Relaxed point defects in Sn5Ge3O12 (R-3)

Each is one defect in a periodic cell, named by the atoms that it adds and removes. Nearby atoms may have rearranged, and its site needn't be the most stable one. Unless it was free, the lattice is the bulk crystal's, which may come from another functional.

N in place of one O atom (Ge12NO47Sn20, atomic moments summing to 0.8 μB), relaxed in r2SCAN+rVV10:
80
Lattice="-5.0242 -8.7022 0 -10.0484 0 0 0 -5.8015 -13.8457" pbc="T T T"
Ge -7.501 -13.082 -13.783
Ge -2.477 -7.215 -13.779
O -5.885 -12.951 -12.784
O -13.475 -11.73 -12.831
O -8.454 -8.564 -12.83
O -10.906 -7.348 -12.79
O -8.285 -5.795 -12.804
N -3.229 -5.793 -12.78
O -11.072 -12.962 -12.721
O -8.347 -11.709 -12.739
O -5.73 -10.257 -12.745
O -10.749 -10.031 -12.74
O -3.329 -8.587 -12.738
O -6.036 -7.331 -12.726
Sn -5.004 -5.789 -11.744
Sn -12.552 -10.175 -11.628
Sn -7.535 -10.122 -11.63
Sn -10.065 -5.802 -11.629
Sn -5.014 -11.609 -9.152
Sn -10.045 -11.631 -9.146
Sn -2.513 -7.254 -9.148
Sn -7.519 -7.246 -9.147
O -9.341 -7.375 -8.051
O -11.811 -11.613 -7.974
O -6.852 -11.612 -7.96
O -9.167 -10.085 -7.982
O -4.02 -10.094 -8.033
O -6.722 -8.879 -8.04
O -11.641 -8.844 -7.96
O -4.326 -7.145 -8.029
O -1.706 -5.629 -8.038
O -9.032 -4.419 -8.041
O -4.134 -4.444 -7.966
O -6.618 -5.672 -7.949
Ge -12.508 -10.187 -6.934
Ge -7.584 -10.188 -6.941
Ge -10.046 -8.766 -6.939
Sn -5.023 -8.709 -6.92
Sn -10.043 -5.807 -6.941
Ge -5.02 -5.751 -6.92
Ge -7.484 -4.328 -6.924
Ge -2.556 -4.329 -6.924
O -10.93 -10.077 -5.896
O -8.449 -8.843 -5.918
O -3.423 -5.673 -5.898
O -5.903 -4.437 -5.887
O -8.214 -2.904 -5.905
O -3.255 -2.903 -5.893
O -6.036 -10.096 -5.825
O -13.361 -8.887 -5.821
O -10.745 -7.369 -5.834
O -5.722 -7.141 -5.812
O -8.344 -5.634 -5.826
O -11.044 -4.42 -5.827
Sn -12.555 -7.266 -4.709
Sn -7.54 -7.261 -4.71
Sn -10.051 -2.902 -4.711
Sn -5.023 -2.901 -4.709
Sn -10.023 -8.697 -2.199
Sn -5.06 -8.697 -2.193
Sn -7.529 -4.367 -2.2
Sn -2.509 -4.331 -2.201
O -9.051 -7.159 -1.118
O -11.757 -5.973 -1.102
O -4.342 -4.476 -1.131
O -9.364 -4.225 -1.128
O -6.737 -2.72 -1.105
O -4.019 -1.529 -1.12
O -11.861 -8.699 -1.004
O -6.796 -8.701 -1.018
O -4.146 -7.173 -1.045
O -6.631 -5.946 -1.007
O -1.612 -2.75 -1.007
O -9.165 -1.52 -1.048
Ge -12.62 -7.274 -0.002
Ge -5.031 -5.856 -0.001
Sn -10.049 -5.784 -0.004
Sn -5.023 -2.908 -0.014
Ge -10.054 -2.838 -0.009
Ge -7.594 -1.419 0.001

N in place of one O atom (Ge12NO47Sn20, charge +1, atomic moments summing to 1.5 μB), loosely relaxed in r2SCAN+rVV10:
80
Lattice="-5.0242 -8.7022 0 -10.0484 0 0 0 -5.8015 -13.8457" pbc="T T T"
Ge -12.6 -13.066 -13.839
Ge -5.03 -11.655 -13.834
Sn -10.052 -11.608 -13.838
Ge -10.051 -8.655 -13.843
Ge -2.469 -7.229 -13.844
O -5.926 -12.963 -12.781
O -13.467 -11.691 -12.833
O -8.447 -8.614 -12.836
O -10.944 -7.347 -12.787
N -8.377 -5.802 -12.825
O -3.191 -5.802 -12.817
O -11.058 -12.999 -12.711
O -8.349 -11.787 -12.736
O -5.735 -10.259 -12.742
O -10.757 -10.041 -12.735
O -3.336 -8.521 -12.738
O -6.025 -7.311 -12.73
Sn -7.544 -10.167 -11.633
Sn -12.567 -10.136 -11.633
Sn -10.157 -5.805 -11.582
Sn -4.997 -5.807 -11.62
Sn -10.035 -11.603 -9.137
Sn -5.007 -11.617 -9.139
Sn -7.536 -7.247 -9.134
Sn -2.489 -7.246 -9.133
O -11.807 -11.609 -7.974
O -6.84 -11.604 -7.958
O -9.158 -10.073 -7.97
O -4.019 -10.098 -8.037
O -6.719 -8.872 -8.044
O -11.636 -8.838 -7.961
O -9.345 -7.37 -8.043
O -4.306 -7.143 -8.039
O -6.611 -5.673 -7.955
O -1.695 -5.622 -8.034
O -9.024 -4.422 -8.043
O -4.126 -4.431 -7.973
Ge -12.504 -10.185 -6.935
Ge -7.576 -10.179 -6.935
Ge -10.042 -8.761 -6.93
Sn -5.015 -8.703 -6.931
Sn -10.035 -5.802 -6.93
Ge -5.009 -5.745 -6.935
Ge -7.476 -4.327 -6.928
Ge -2.551 -4.321 -6.927
O -10.928 -10.073 -5.894
O -8.44 -8.832 -5.912
O -3.417 -5.667 -5.905
O -5.894 -4.432 -5.895
O -8.21 -2.902 -5.907
O -3.247 -2.897 -5.89
O -6.028 -10.085 -5.825
O -13.357 -8.884 -5.828
O -10.745 -7.365 -5.828
O -5.71 -7.135 -5.823
O -8.333 -5.632 -5.824
O -11.038 -4.412 -5.827
Sn -12.559 -7.26 -4.721
Sn -7.523 -7.256 -4.722
Sn -10.046 -2.894 -4.723
Sn -5.019 -2.899 -4.727
Sn -10.051 -8.706 -2.215
Sn -5.031 -8.7 -2.213
Sn -7.537 -4.36 -2.211
Sn -2.517 -4.353 -2.211
O -9.052 -7.197 -1.1
O -11.749 -5.981 -1.108
O -4.339 -4.473 -1.122
O -9.36 -4.246 -1.114
O -6.731 -2.725 -1.118
O -4.016 -1.513 -1.111
O -11.858 -8.705 -1.029
O -6.787 -8.707 -1.027
O -4.158 -7.187 -1.015
O -6.622 -5.942 -1.02
O -1.603 -2.771 -1.017
O -9.179 -1.521 -1.029
Ge -7.492 -7.28 0
Sn -5.028 -2.903 -0.011
Ge -7.579 -1.441 0.001

N in place of one O atom (Ge24NO95Sn40, charge -1), loosely relaxed in r2SCAN+rVV10:
160
Lattice="0 11.6029 6.9229 10.0484 -5.8015 6.9229 10.0484 5.8015 -6.9229" pbc="T T T"
Sn 10.051 5.804 -4.714
Sn 7.54 4.314 -2.19
Sn 12.563 4.345 -2.24
Sn 10.047 8.71 -2.232
O 16.071 1.516 -1.103
O 6.034 1.555 -1.133
O 3.312 2.739 -1.107
O 13.377 2.725 -1.109
O 10.743 4.239 -1.122
O 5.708 4.475 -1.118
O 15.773 4.461 -1.1
O 8.332 5.985 -1.119
O 5.904 7.187 -1.053
O 11.054 7.199 -1.124
O 13.3 8.7 -1.055
O 11.042 10.218 -1.109
O 8.346 11.434 -1.107
O 10.743 13.164 -1.111
O 10.936 1.543 -1.043
O 8.443 2.757 -0.996
O 13.471 5.936 -1.031
O 8.214 8.709 -1.037
Ge 2.47 1.425 0.002
Ge 12.505 1.424 -0.002
Ge 17.635 1.424 -0.009
Sn 5.026 2.905 0.001
Ge 10.046 2.854 -0.001
Sn 15.068 2.902 0.009
Sn 10.043 5.807 -0.026
Ge 5.017 5.867 -0.019
Ge 15.069 5.859 -0.011
Ge 7.482 7.287 -0.011
Ge 12.608 7.283 -0.011
Ge 7.483 10.129 -0.01
Ge 12.607 10.124 -0.013
Sn 10.048 11.608 0.006
Ge 10.05 14.564 -0.008
Ge 7.569 1.394 0.073
O 1.762 0.003 1.037
O 11.811 0.006 1.043
O 16.902 0.003 1.018
O 19.207 1.534 1.038
O 1.585 2.769 1.021
O 11.661 2.787 1.013
O 16.666 5.938 1.017
O 6.607 5.958 1.016
O 4.133 7.179 1.022
O 14.188 7.173 1.03
O 6.79 8.712 1.031
O 11.877 8.706 1.014
O 14.181 10.228 1.029
O 6.618 11.47 1.018
O 11.635 14.636 1.025
O 9.164 15.873 1.034
N 6.876 0.007 1.119
O 4.004 1.543 1.109
O 14.063 1.513 1.112
O 9.197 1.571 1.061
O 16.78 2.724 1.106
O 6.731 2.806 1.103
O 9.362 4.264 1.107
O 4.31 4.485 1.089
O 14.372 4.474 1.11
O 11.744 5.987 1.09
O 9.045 7.2 1.085
O 9.035 10.217 1.104
O 11.756 11.425 1.101
O 9.341 13.176 1.102
Sn 5.087 0.006 2.212
Sn 10.005 0.008 2.215
Sn 15.07 0.002 2.215
Sn 2.508 4.355 2.201
Sn 7.545 4.386 2.211
Sn 12.552 4.365 2.211
Sn 17.586 4.355 2.208
Sn 5.018 8.701 2.203
Sn 10.044 8.703 2.209
Sn 15.073 8.705 2.203
Sn 7.532 13.06 2.215
Sn 12.567 13.056 2.211
Sn 7.52 -1.451 4.677
Sn 12.563 -1.456 4.689
Sn 5.02 2.894 4.687
Sn 10.045 2.912 4.686
Sn 15.069 2.91 4.695
Sn 2.511 7.258 4.699
Sn 7.543 7.293 4.733
Sn 12.552 7.267 4.701
Sn 17.587 7.255 4.697
Sn 5.058 11.606 4.733
Sn 10.033 11.607 4.721
Sn 15.067 11.61 4.702
O 10.745 -1.571 5.797
O 8.33 0.178 5.796
O 11.049 1.398 5.796
O 11.046 4.419 5.812
O 8.342 5.631 5.819
O 5.712 7.126 5.801
O 15.774 7.138 5.805
O 10.743 7.361 5.813
O 3.309 8.87 5.812
O 13.367 8.889 5.804
O 6.043 10.058 5.787
O 16.083 10.096 5.803
O 10.932 -4.269 5.88
O 8.451 -3.036 5.89
O 13.468 0.149 5.875
O 5.906 1.371 5.874
O 8.215 2.899 5.885
O 13.298 2.906 5.867
O 5.901 4.423 5.876
O 15.952 4.44 5.873
O 3.424 5.661 5.884
O 13.475 5.675 5.889
O 18.5 8.843 5.889
O 8.443 8.854 5.932
O 0.89 10.072 5.881
O 10.94 10.066 5.879
O 3.197 11.603 5.902
O 8.305 11.604 5.888
O 13.247 11.605 5.901
O 18.331 11.603 5.876
Ge 10.046 -2.959 6.914
Sn 10.044 -0.001 6.89
Ge 7.483 1.478 6.911
Ge 12.603 1.483 6.908
Ge 7.481 4.322 6.909
Ge 12.608 4.327 6.91
Ge 5.021 5.741 6.912
Ge 15.07 5.749 6.917
Sn 10.043 5.802 6.927
Sn 5.03 8.703 6.911
Sn 15.071 8.708 6.904
Ge 10.046 8.76 6.924
Ge 2.472 10.181 6.931
Ge 12.505 10.188 6.926
Ge 17.635 10.185 6.918
Ge 7.57 10.218 7
O 11.875 2.904 7.935
O 6.612 5.648 7.946
O 11.662 8.821 7.935
O 9.342 -1.555 8.009
O 11.741 0.178 8.005
O 9.046 1.382 8.008
O 6.794 2.898 7.955
O 9.038 4.402 8.023
O 14.184 4.434 7.952
O 11.757 5.62 8.025
O 4.315 7.131 8.009
O 14.374 7.146 8.017
O 9.364 7.357 8.043
O 6.727 8.803 8.027
O 16.773 8.88 8.015
O 9.202 10.044 7.986
O 4.012 10.063 8.027
O 14.074 10.092 8.021
Sn 10.043 2.893 9.129
Sn 7.543 7.224 9.141
Sn 12.561 7.249 9.136
Sn 10.061 5.801 11.63
